Relaxed crystal structures

CaInCl3 (R-3), relaxed in r2SCAN+rVV10:
{"group": "R-3", "cell": {"a": 7.09, "c": 21.516}, "sites": [["Ca", "6c", 0, 0, 0.1626], ["In", "6c", 0, 0, 0.3579], ["Cl", "18f", 0.0079, 0.3744, 0.4279]]}

CaPb2Cl6 (P-62m), relaxed in r2SCAN+rVV10:
{"group": "P-62m", "cell": {"a": 7.674, "c": 4.205}, "sites": [["Ca", "1b", 0, 0, 0.5], ["Pb", "2c", "1/3", "2/3", 0], ["Cl", "3f", 0.2488, 0, 0], ["Cl", "3g", 0.5946, 0, 0.5]]}

CaPb2Cl6 (I4/mmm), relaxed in r2SCAN+rVV10:
{"group": "I4/mmm", "cell": {"a": 4.845, "c": 20.677}, "sites": [["Ca", "2a", 0, 0, 0], ["Pb", "4e", 0, 0, 0.3353], ["Cl", "4d", 0, 0.5, 0.25], ["Cl", "8g", 0, 0.5, 0.0793]]}

Ba2CaCl6 (Immm), relaxed in r2SCAN+rVV10:
{"group": "Immm", "cell": {"a": 5.038, "b": 14.884, "c": 7.127}, "sites": [["Ca", "2a", 0, 0, 0], ["Ba", "4g", 0, 0.3358, 0], ["Cl", "4j", 0.5, 0, 0.2289], ["Cl", "8l", 0, 0.1578, 0.2399]]}

Ra2CaCl6 (Immm), relaxed in r2SCAN+rVV10:
{"group": "Immm", "cell": {"a": 5.135, "b": 15.093, "c": 7.277}, "sites": [["Ca", "2a", 0, 0, 0], ["Ra", "4g", 0, 0.3363, 0], ["Cl", "4j", 0.5, 0, 0.2233], ["Cl", "8l", 0, 0.155, 0.2367]]}

CaPb2Cl6 (Immm), relaxed in r2SCAN+rVV10:
{"group": "Immm", "cell": {"a": 4.868, "b": 14.495, "c": 6.872}, "sites": [["Ca", "2a", 0, 0, 0], ["Pb", "4g", 0, 0.3352, 0], ["Cl", "4j", 0.5, 0, 0.2395], ["Cl", "8l", 0, 0.1621, 0.2452]]}

Ra2CaCl6 (P-62m), relaxed in r2SCAN+rVV10:
{"group": "P-62m", "cell": {"a": 8.145, "c": 4.328}, "sites": [["Ca", "1b", 0, 0, 0.5], ["Ra", "2c", "1/3", "2/3", 0], ["Cl", "3f", 0.2366, 0, 0], ["Cl", "3g", 0.5966, 0, 0.5]]}
